Relaxed structures: Fm-3m LaBi(100) on P4/mcc NbTe4(100)

2 cells of LaBi(100) on 1 of NbTe4(100), with [010] along [010]; the film is strained by +4.0% and −1.2% in the plane and −0.1% along its normal. The learned potential PET-MAD placed the film on the substrate, for up to three pairs of terminations. DFT then relaxed up to 6 Å on each side of the interface, with the rest of the substrate held and the rest of the film rigid, and the same atoms of each slab alone.

The interface (8 Bi, 8 La, 4 Nb and 16 Te atoms), relaxed in r2SCAN+rVV10:
36
Lattice="6.5496 0 0 0 6.8945 0 0 0 38.4" pbc="T T F"
Te 0.634 3.455 7.608
Te 5.909 6.892 7.608
Te 2.062 -0.001 8.691
Te 4.484 3.453 8.689
Nb 6.549 1.731 9.818
Nb 6.548 5.178 9.821
Te 4.402 0.003 10.687
Te 2.148 3.452 10.683
Te 1.03 0.003 11.927
Te 5.516 3.447 11.927
Te 5.647 0.035 14.108
Te 0.9 3.481 14.108
Te 4.444 3.444 15.332
Te 2.097 6.892 15.334
Nb 0.039 1.727 16.262
Nb 6.503 5.166 16.259
Te 4.418 0.053 17.224
Te 2.125 3.502 17.226
Te 0.776 0.2 18.591
Te 5.766 3.644 18.586
La 5.05 1.397 20.786
La 1.465 4.845 20.796
Bi 1.809 1.571 21.102
Bi 4.707 5.017 21.096
Bi 4.886 1.221 24.204
Bi 1.607 4.666 24.208
La 1.604 1.192 24.271
La 4.888 4.642 24.268
Bi 1.609 1.202 27.507
Bi 4.883 4.649 27.507
La 4.883 1.206 27.579
La 1.608 4.653 27.579
La 1.609 1.206 30.704
La 4.884 4.654 30.704
Bi 4.886 1.208 30.859
Bi 1.612 4.655 30.859

The strained slab of Fm-3m LaBi(100) alone (8 Bi and 8 La atoms), relaxed in r2SCAN+rVV10:
16
Lattice="6.5496 0 0 0 6.8945 0 0 0 23.04" pbc="T T F"
Bi 1.598 1.226 6.523
Bi 4.873 4.673 6.523
La 4.873 1.226 6.68
La 1.598 4.673 6.68
La 1.599 1.222 9.848
La 4.873 4.669 9.848
Bi 4.873 1.222 9.913
Bi 1.599 4.669 9.913
Bi 1.599 1.213 13.149
Bi 4.874 4.66 13.149
La 4.874 1.216 13.222
La 1.599 4.664 13.222
La 1.6 1.217 16.347
La 4.875 4.665 16.347
Bi 4.877 1.219 16.502
Bi 1.603 4.666 16.502
